Relaxed structures from a DFT study of gaseous Sn(SH)2; name: bis(sulfanyl)tin

They can include metastable forms and fragments. An ion may have rearranged or come apart. Learned potentials proposed many of the starting structures.

The neutral form of Sn(SH)2 (2 H, 2 S and 1 Sn atoms, singlet), relaxed in ωB97X-D3(BJ):
5
pbc="F F F"
Sn -0.663 0.633 0.343
S 1.413 0.862 -0.839
H 1.349 2.2 -0.863
S -0.475 -1.759 0.346
H -1.624 -1.935 1.012

The cation of Sn(SH)2 (2 H, 2 S and 1 Sn atoms, charge +1, doublet), relaxed in ωB97X-D3(BJ):
5
pbc="F F F"
Sn -0.41 0.344 0.227
S 1.49 1.175 -0.834
H 1.145 2.463 -0.66
S -0.527 -1.982 0.302
H -1.698 -2 0.965

The anion of Sn(SH)2 (2 H, 2 S and 1 Sn atoms, charge -1, doublet), relaxed in ωB97X-D3(BJ):
5
pbc="F F F"
Sn 0.044 0.719 1.526
S 1.388 1.051 -0.59
H 0.323 1.089 -1.401
S -1.388 -1.108 0.521
H -0.365 -1.751 -0.057
